Relaxed structures: amorphous Ge38Sb27Te35

A learned potential made each cell by melting and quenching, and DFT then relaxed it at 0 K.

A cell of the glass, with its volume free (Ge37Sb26Te34), relaxed in r2SCAN+rVV10:
97
Lattice="14.4049 0 0 0 14.4049 0 0 0 14.4049" pbc="T T T"
Te 8.348 3.403 0.206
Ge 12.387 0.583 0.338
Ge 7.471 11.122 0.358
Te 4.066 12.565 0.65
Sb 0.937 5.303 1.013
Sb 13.484 7.641 1.389
Sb 10.245 13.747 1.374
Te 14.237 11.595 1.747
Sb 11.3 5.724 1.888
Sb 10.94 9.695 2.128
Ge 13.435 1.788 2.19
Sb 1.743 1.545 2.307
Ge 13.382 4.219 2.526
Ge 5.211 7.259 2.623
Te 6.413 10.279 2.646
Te 7.219 5.418 2.724
Te 6.048 0.937 2.789
Te 2.244 9.128 2.904
Sb 2.702 6.18 3.083
Ge 8.662 8.694 3.295
Sb 11.862 12.102 3.513
Te 2.173 13.509 3.763
Sb 9.991 2.737 3.89
Ge 14.34 8.301 3.878
Sb 8.581 0.102 4.352
Sb 12.256 0.949 4.403
Ge 6.613 3.397 4.544
Te 11.021 7.034 4.49
Ge 7.45 11.761 4.668
Te 3.964 3.754 4.797
Ge 13.601 4.551 4.951
Ge 0.872 6.302 5.034
Ge 7.697 6.916 5.082
Sb 4.407 0.396 5.165
Ge 13.32 10.179 5.193
Te 5.091 7.842 5.383
Te 0.087 2.241 5.74
Te 8.711 9.701 5.885
Ge 0.621 13.542 6.141
Te 5.167 12.02 6.167
Te 10.636 13.195 6.311
Ge 9.907 3.64 6.425
Ge 11.721 5.335 6.406
Te 1.309 10.8 6.416
Sb 7.233 1.093 6.778
Ge 4.39 5.624 6.867
Te 7.622 4.884 6.964
Ge 2.233 2.688 7.517
Te 1.735 6.296 7.464
Te 12.128 9.44 7.559
Te 2.549 0.004 7.856
Ge 6.895 13.104 7.902
Sb 9.711 1.595 8.185
Sb 9.219 11.68 8.241
Sb 12.317 6.661 8.792
Te 12.753 14.254 8.844
Te 4.71 3.177 8.928
Te 6.576 9.524 8.927
Sb 14.287 10.857 8.927
Te 12.829 3.703 9.158
Sb 9.426 7.086 9.274
Ge 1.066 3.551 9.59
Te 4.781 7.585 9.754
Ge 0.611 13.432 10.104
Ge 5.909 13.499 10.141
Ge 8.347 2.635 10.338
Sb 1.459 8.832 10.304
Ge 6.054 1.541 10.539
Te 3.607 12.394 10.725
Te 9.802 13.319 10.714
Ge 12.841 1.594 10.776
Ge 8.38 5.114 10.816
Ge 4.307 4.332 11.318
Ge 7.494 10.147 11.301
Te 1.887 5.355 11.417
Ge 6.117 6.059 11.433
Te 0.984 1.518 11.453
Sb 9.903 8.971 11.53
Te 13.526 7.836 11.555
Ge 7.526 12.577 11.729
Te 13.322 12.182 12.128
Sb 9.022 1.41 12.669
Te 4.88 2.214 12.791
Ge 11.589 2.002 12.869
Ge 1.764 9.617 12.901
Ge 3.874 10.964 12.93
Te 12.015 4.59 13.139
Ge 9.428 5.185 13.069
Ge 6.043 9.72 13.199
Te 2.909 7.389 13.732
Ge 13.665 9.778 13.654
Sb 6.09 7.189 13.922
Sb 9.109 7.641 14.007
Sb 2.23 0.191 14.124
Sb 6.762 13.673 14.241
Sb 10.162 11.275 14.272
Ge 14.208 13.395 14.253

A cell of the glass, with its volume free (Ge39Sb28Te36), relaxed in r2SCAN+rVV10:
103
Lattice="14.7091 0 0 0 14.7091 0 0 0 14.7091" pbc="T T T"
Sb 1.259 13.266 0.149
Ge 2.882 4.221 0.297
Ge 1.829 6.431 0.29
Te 0.996 2.373 0.422
Sb 9.065 10.186 0.437
Sb 3.048 10.956 0.534
Sb 5.12 0.933 0.695
Te 4.722 7.954 0.928
Te 14.121 5.666 1.027
Ge 13.201 8.293 1.167
Sb 9.154 0.458 1.413
Sb 11.79 1.847 1.406
Te 8.919 7.575 1.613
Ge 4.55 3.308 1.84
Te 12.131 11.898 1.783
Ge 2.847 14.651 1.829
Te 10.741 4.507 1.87
Te 6.808 4.552 2.073
Te 0.801 9.491 2.13
Ge 2.574 7.422 2.467
Ge 6.646 8.543 2.569
Sb 14.291 13.593 2.739
Te 6.824 11.186 2.769
Sb 1.262 1.703 3.158
Ge 10.371 13.463 3.167
Te 12.262 7.645 3.639
Te 3.464 12.713 3.622
Sb 7.81 2.356 3.682
Sb 5.955 14.625 3.712
Ge 3.424 3.175 4.014
Sb 13.054 3.831 4.529
Ge 8.715 12.108 4.494
Sb 12.028 0.324 4.579
Sb 14.432 6.356 4.838
Ge 1.066 12.633 4.794
Te 6.011 7.473 4.899
Te 9.414 9.583 5
Ge 3.218 7.588 5.296
Sb 13.047 10.782 5.254
Ge 4.56 1.472 5.357
Ge 9.853 1.727 5.491
Te 9.256 5.913 5.475
Ge 3.563 5.068 5.696
Ge 7.097 13.471 5.867
Ge 6.603 2.61 6.056
Ge 0.9 10.47 6.159
Sb 0.725 0.281 6.313
Ge 6.973 9.616 6.298
Ge 12.477 13.135 6.436
Ge 14.601 2.955 6.543
Sb 10.978 3.962 6.577
Ge 5.428 11.821 6.873
Ge 3.106 0.877 7.244
Ge 5.593 4.523 7.204
Ge 1.814 4.347 7.272
Sb 11.218 9.746 7.276
Sb 8.111 0.787 7.368
Te 13.573 7.136 7.383
Te 10.157 12.442 7.512
Ge 7.711 5.796 7.617
Te 3.319 7.94 8.074
Ge 1.22 6.446 8.416
Te 3.677 13.451 8.534
Te 7.312 8.231 8.593
Sb 13.94 13.885 8.554
Te 13.269 3.01 8.813
Sb 0.872 11.518 8.764
Ge 2.725 2.731 8.868
Te 6.983 11.729 9.127
Sb 5.37 2.746 9.256
Te 9.012 4.401 9.412
Te 13.519 9.802 9.883
Ge 6.121 14.116 10.094
Ge 9.747 8.422 10.187
Sb 11.55 12.6 10.223
Te 10.467 0.549 10.366
Sb 0.638 1.833 10.371
Te 4.301 10.381 10.814
Sb 0.341 6.53 10.921
Ge 6.801 4.34 11.032
Sb 9.281 10.973 11.252
Ge 8.246 14.7 11.666
Ge 1.01 4.083 11.759
Ge 4.81 12.753 11.815
Te 4.57 6.134 12.031
Te 8.105 7.233 12.05
Te 12.032 6.103 12.249
Te 2.516 14.079 12.217
Te 13.52 12.897 12.442
Sb 4.632 1.478 12.491
Sb 2.108 10.035 12.608
Ge 13.816 10.203 12.602
Ge 3.335 3.876 12.675
Ge 2.243 7.35 12.668
Te 7.673 2.4 12.813
Te 11.016 9.549 13.078
Te 7.003 9.599 13.226
Te 11.836 2.504 13.337
Ge 13.73 4.425 13.344
Sb 9.945 4.807 13.781
Te 9.505 13.326 13.894
Te 5.577 12.359 14.289
Ge 12.107 13.845 14.54

A cell of the glass, with its volume free (Ge37Sb26Te34), relaxed in r2SCAN+rVV10:
97
Lattice="14.3675 0 0 0 14.3675 0 0 0 14.3675" pbc="T T T"
Sb 7.757 4.463 0.062
Te 3.162 1.385 0.577
Sb 0.559 4.379 0.586
Ge 12.889 7.926 0.931
Te 4.537 9.852 1.104
Te 10.458 8.859 1.174
Te 0.322 9.798 1.225
Ge 8.685 13.553 1.274
Ge 10.974 4.955 1.489
Sb 5.936 14.314 1.497
Sb 13.241 1.467 1.584
Ge 10.686 2.473 1.681
Ge 4.335 3.615 1.724
Ge 10.899 12.566 2.096
Sb 2.962 7.695 2.22
Te 2.148 12.553 2.404
Sb 13.313 5.811 2.508
Te 5.501 6.333 2.513
Sb 1.85 1.04 2.989
Sb 6.155 2.22 3.207
Ge 10.934 10.415 3.214
Ge 12.65 13.84 3.242
Ge 9.527 6.035 3.271
Ge 7.733 7.899 3.329
Te 2.33 4.289 3.456
Ge 4.65 12.686 3.458
Sb 9.322 1.689 3.892
Sb 13.414 9.87 4.18
Ge 0.094 12.447 4.339
Ge 8.984 9.967 4.646
Ge 5.077 10.41 4.71
Te 7.995 12.467 4.694
Ge 11.692 0.959 4.916
Te 13.31 3.063 4.864
Ge 9.212 4.159 4.883
Te 11.287 7.192 4.921
Te 4.076 0.49 4.955
Ge 2.83 7.52 5.189
Te 2.437 10.163 5.325
Te 6.943 7.392 5.836
Ge 1.518 13.996 5.989
Sb 3.243 3.5 6.064
Sb 6.96 4.51 6.283
Ge 0.904 2.12 6.443
Te 0.549 6.765 6.363
Ge 9.381 8.473 6.683
Te 12.921 11.162 6.666
Sb 11.082 4.587 6.817
Ge 7.824 13.274 7.229
Te 11.822 0.022 7.347
Ge 5.431 10.557 7.353
Te 7.837 1.513 7.476
Sb 2.886 5.862 7.693
Ge 0.98 10.44 7.84
Ge 10.398 2.154 7.881
Sb 8.752 5.677 8.284
Te 5.37 13.066 8.251
Te 1.602 13.025 8.406
Sb 9.646 11.925 8.63
Te 7.681 9.795 8.683
Te 0.107 2.622 8.89
Te 3.857 9.376 9.126
Te 4.402 2.456 9.176
Sb 11.719 9.171 9.37
Te 12.435 6.432 9.462
Sb 2.206 4.129 9.988
Ge 8.696 4.014 10.322
Te 10.563 2.243 10.483
Te 12.461 12.671 10.537
Sb 14.246 10.088 10.563
Ge 6.25 3.603 10.738
Ge 6.222 12.253 10.805
Te 5.295 6.043 10.928
Ge 5.754 9.717 11.095
Sb 8.781 13.174 11.051
Sb 0.162 7.189 11.272
Ge 14.069 0.238 11.469
Ge 2.718 12.146 11.508
Ge 10.763 9.088 11.892
Te 8.531 7.776 11.951
Te 4.657 13.849 12.155
Ge 9.192 5.288 12.338
Te 13.248 3.766 12.7
Ge 9.897 11.334 12.71
Te 3.469 9.857 12.831
Ge 12.481 7.574 12.923
Te 6.281 2.421 13.139
Ge 13.771 10.933 13.312
Ge 11.379 5.431 13.406
Te 1.011 13.068 13.384
Sb 12.24 0.242 13.542
Sb 3.912 4.794 13.492
Sb 9.572 1.209 13.891
Sb 5.951 6.686 13.998
Sb 1.895 6.773 13.962
Ge 11.721 12.11 14.178
Te 7.817 11.338 14.347

A cell of the glass, with its volume free (Ge39Sb28Te36), relaxed in r2SCAN+rVV10:
103
Lattice="14.6629 0 0 0 14.6629 0 0 0 14.6629" pbc="T T T"
Ge 10.266 1.646 0.139
Te 7.849 2.81 0.073
Ge 14.042 9.854 0.248
Sb 13.701 5.336 0.471
Te 2.305 11.471 0.54
Te 5.828 6.096 0.648
Ge 4.039 9.485 0.825
Te 10.301 6.015 1.187
Sb 2.741 7.174 1.197
Te 4.142 1.942 1.546
Sb 7.8 8.244 1.662
Sb 12.131 12.545 1.733
Sb 5.718 14.213 1.799
Sb 14.646 7.745 1.882
Sb 10.21 10.291 1.942
Te 12.068 2.354 2.025
Te 5.888 10.274 2.482
Ge 5.845 3.874 2.875
Te 1.44 3.883 3.335
Te 0.351 14.476 3.284
Sb 9.931 4.185 3.42
Ge 10.359 13.83 3.41
Sb 8.462 1.369 3.462
Te 3.739 13.08 3.51
Ge 2.697 1.378 3.806
Te 11.687 9.007 3.972
Te 8.746 11.783 4.101
Ge 3.795 4.742 4.169
Te 7.731 6.022 4.243
Te 3.841 7.355 4.233
Ge 13.16 1.45 4.348
Te 1.442 10.572 4.408
Sb 0.374 6.738 4.634
Ge 14.077 12.325 4.755
Te 12.609 5.364 5.021
Te 6.207 2.266 5.145
Ge 14.233 3.315 5.816
Te 11.599 14.382 5.77
Ge 9.902 9.732 5.892
Ge 9.357 1.269 5.98
Sb 4.57 13.863 6.111
Ge 7.271 4.502 6.293
Ge 0.663 8.905 6.322
Ge 4.703 7.422 6.712
Sb 1.965 0.542 6.789
Te 3.702 3.972 6.781
Te 6.058 9.718 6.823
Te 9.749 3.713 6.95
Te 8.376 12.357 7.135
Sb 3.676 11.361 7.285
Te 0.51 12.778 7.347
Sb 1.288 5.413 7.646
Ge 2.494 7.87 7.692
Te 8.873 7.386 7.849
Ge 8.194 0.14 7.856
Te 11.768 10.681 7.976
Ge 5.689 5.461 8.051
Te 12.937 2.932 8.246
Ge 13.993 9.29 8.46
Sb 5.737 0.762 8.77
Te 13.178 6.828 8.754
Ge 6.902 8.58 9.296
Ge 2.148 1.071 9.408
Sb 4.954 12.669 9.519
Sb 13.379 13.531 9.503
Ge 3.759 2.934 9.839
Te 9.825 0.448 9.898
Ge 10.273 3.177 9.907
Ge 10.598 6.916 9.926
Sb 3.14 9.254 9.905
Ge 10.662 9.498 10.122
Te 8.328 10.867 10.167
Sb 14.347 1.597 10.28
Te 7.529 3.636 10.313
Sb 2.068 5.068 10.353
Ge 2.678 13.625 10.589
Ge 0.611 9.815 10.66
Ge 0.593 12.3 11.008
Sb 7.042 1.085 11.385
Ge 14.558 4.26 11.602
Ge 4.046 7.645 11.904
Sb 8.254 6.706 12.052
Sb 11.593 10.788 12.332
Te 4.461 2.217 12.409
Sb 5.665 5.541 12.493
Sb 12.903 6.506 12.533
Te 12.182 14.386 12.472
Te 5.463 11.707 12.643
Te 11.286 3.103 12.774
Ge 0.118 8.446 12.801
Ge 8.968 10.715 12.785
Ge 3.184 14.61 12.795
Ge 2.105 7.004 13.29
Ge 5.297 9.214 13.381
Sb 14.392 12.897 13.516
Ge 9.358 4.766 13.709
Ge 7.724 8.752 13.711
Te 0.949 0.799 13.787
Sb 1.496 4.431 13.799
Te 8.263 12.956 13.946
Sb 11.667 8.714 14.289
Ge 4.224 13.099 14.462
Ge 10.643 13.837 14.542

A cell of the glass, with its volume free (Ge37Sb26Te34), relaxed in r2SCAN+rVV10:
97
Lattice="14.3512 0 0 0 14.3512 0 0 0 14.3512" pbc="T T T"
Sb 5.467 0.344 0.226
Ge 13.291 6.112 0.2
Sb 6.105 9.108 0.288
Sb 8.204 13.821 0.841
Te 11.405 13.192 0.917
Ge 4.538 4.951 1.038
Te 13.91 10.041 1.017
Ge 8.647 2.153 1.156
Ge 2.191 4.167 1.351
Ge 6.568 3.582 1.514
Ge 1.755 1.734 1.611
Te 8.008 5.833 1.623
Te 2.612 7.942 1.564
Te 8.825 10.114 1.671
Te 13.475 1.541 1.851
Ge 2.348 10.666 1.952
Ge 13.907 13.201 2.17
Sb 5.093 7.062 2.62
Te 12.683 5.486 2.691
Sb 10.716 7.944 2.658
Ge 4.881 13.894 2.71
Te 5.078 11.35 3.262
Te 9.425 2.97 3.611
Te 2.518 0.302 3.671
Ge 6.816 3.037 3.928
Te 1.996 4.697 3.904
Te 8.437 13.367 3.899
Ge 10.796 0.428 4.132
Sb 0.283 7.089 4.146
Ge 6.401 0.619 4.358
Te 1.313 10.596 4.443
Te 12.311 9.248 4.601
Te 12.776 12.752 4.672
Sb 9.215 6.775 4.968
Te 7.404 8.913 5.022
Sb 0.184 2.24 5.25
Ge 3.372 12.124 5.283
Sb 5.33 4.764 5.392
Te 12.392 3.844 6.138
Ge 2.311 8.331 6.134
Sb 9.996 10.728 6.31
Ge 13.89 5.924 6.447
Ge 13.381 0.16 6.531
Sb 5.336 0.209 6.751
Te 10.739 0.443 6.832
Ge 4.288 2.692 6.775
Ge 10.56 8.184 6.924
Te 4.194 10.145 6.998
Ge 1.873 2.781 7.228
Te 9.003 3.242 7.316
Sb 7.369 5.531 7.296
Ge 6.794 8.748 7.818
Te 0.267 9.298 7.773
Ge 1.293 5.034 7.961
Ge 12.686 7.386 7.967
Te 7.643 11.402 8.148
Te 0.743 13.28 8.173
Sb 3.414 6.597 8.301
Sb 7.418 1.306 8.653
Te 11.595 11.344 8.657
Ge 5.269 2.868 9.005
Ge 1.443 1.256 9.136
Te 9.082 7.918 9.384
Sb 3.274 10.812 9.779
Sb 6.09 5.232 9.893
Ge 9.457 10.536 9.884
Ge 12.196 6.008 9.995
Sb 1.841 8.263 10.041
Te 11.603 1.591 10.117
Ge 14.336 4.703 10.061
Ge 3.673 1.463 10.284
Ge 14.05 2.325 10.578
Te 5.233 13.726 10.574
Sb 5.573 9.258 10.71
Te 8.047 3.634 11.474
Ge 10.725 4.045 11.502
Sb 12.011 8.175 11.623
Te 12.955 12.241 11.702
Sb 1.889 5.077 11.917
Te 8.981 14.059 12.093
Ge 8.979 11.448 12.186
Ge 11.668 0.221 12.576
Sb 3.543 2.758 12.57
Ge 6.608 10.817 12.614
Sb 3.839 8.197 12.846
Sb 5.145 5.659 12.88
Te 2.626 11.224 12.865
Ge 4.914 12.621 12.946
Ge 13.82 1.973 13.183
Sb 0.116 8.183 13.263
Sb 7.606 7.015 13.393
Te 1.814 0.642 13.52
Te 10.863 6.435 13.579
Ge 0.393 4.244 13.92
Ge 0.167 12.318 13.876
Sb 10.813 10.623 14.004
Te 10.7 2.851 14.057

A cell of the glass, with its volume free (Ge39Sb28Te36), relaxed in r2SCAN+rVV10:
103
Lattice="14.7194 0 0 0 14.7194 0 0 0 14.7194" pbc="T T T"
Ge 7.902 11.568 0.41
Sb 6.908 14.107 0.378
Sb 0.721 9.211 0.499
Te 2.481 0.247 0.584
Ge 14.178 5.149 0.614
Te 11.507 4.897 0.722
Ge 0.699 2.931 0.811
Ge 2.7 4.561 0.773
Te 4.993 3.278 0.874
Ge 5.143 7.575 0.891
Te 12.875 0.846 1.295
Sb 10.604 13.721 1.26
Sb 6.708 5.431 1.522
Sb 12.833 9.913 1.517
Te 9.059 2.207 2.072
Ge 0.371 6.978 2.066
Ge 3.848 12.026 2.435
Ge 2.243 10.137 2.551
Ge 3.783 8.271 2.809
Ge 8.081 10.999 2.791
Te 8.342 8.371 2.853
Ge 11.514 2.899 2.97
Te 5.911 0.046 3.102
Te 2.587 5.931 3.177
Ge 2.381 14.017 3.168
Sb 11.329 7.476 3.283
Te 0.385 2.968 3.484
Ge 9.996 12.451 3.642
Te 14.534 13.508 3.551
Ge 13.844 10.951 3.835
Ge 5.81 11.218 3.832
Ge 7.813 1.446 4.244
Te 13.963 7.304 4.394
Sb 2.635 1.669 4.675
Te 10.632 5.117 4.867
Sb 5.35 8.797 4.86
Ge 1.333 10.437 4.853
Te 11.662 0.79 5.067
Ge 9.267 14.335 5.164
Sb 7.191 3.949 5.295
Sb 11.758 11.475 5.467
Ge 8.167 9.022 5.586
Ge 13.13 4.617 5.849
Sb 6.123 12.943 5.836
Te 11.002 8.762 5.878
Sb 3.28 12.361 6.295
Sb 1.783 8.228 6.368
Te 0.823 0.935 6.699
Te 2.924 4.728 6.831
Ge 11.658 2.648 6.972
Te 7.286 6.864 7.005
Ge 5.361 3.746 7.261
Sb 4.079 9.743 7.268
Te 4.951 1.199 7.394
Sb 9.005 3.231 7.46
Ge 9.15 13.74 7.591
Te 7.755 11.515 7.889
Sb 14.315 8.977 8.111
Te 13.021 6.125 8.218
Ge 1.705 2.879 8.268
Te 11.485 13.186 8.625
Ge 8.768 5.628 8.898
Te 0.15 12.144 8.852
Ge 2.702 12.662 8.977
Sb 8.039 0.991 9.083
Sb 12.557 1.056 9.056
Ge 6.429 4.691 9.409
Sb 14.247 3.921 9.524
Ge 3.707 2.175 9.679
Ge 5.6 13.194 9.808
Ge 10.333 1.645 10.413
Te 4.706 6.384 10.367
Te 11.392 9.008 10.44
Te 4.157 10.948 10.385
Te 0.826 8.748 10.618
Te 3.177 14.56 10.794
Sb 10.241 4.203 11.233
Sb 1.21 5.497 11.214
Te 6.206 2.679 11.266
Ge 14.46 11.093 11.35
Sb 9.139 11.36 11.258
Sb 7.038 9.365 11.399
Sb 9.206 7.459 11.55
Te 7.272 13.505 11.929
Ge 12.353 12.576 12.107
Te 14.24 14.675 12.273
Te 2.152 3.133 12.425
Ge 4.675 4.741 12.576
Te 10.209 0.378 12.734
Ge 13.885 5.839 12.95
Sb 12.732 8.375 12.903
Ge 12.207 4.002 12.99
Te 1.677 11.633 13.08
Sb 8.376 3.214 13.167
Ge 12.457 1.525 13.501
Te 7.271 5.869 13.478
Ge 9.88 10.827 13.82
Te 3.163 6.805 14.024
Te 6.04 9.797 14.135
Sb 10.114 8.169 14.213
Ge 12.044 11.913 14.596
Sb 4.355 12.804 14.623
Ge 0.147 13.382 14.623
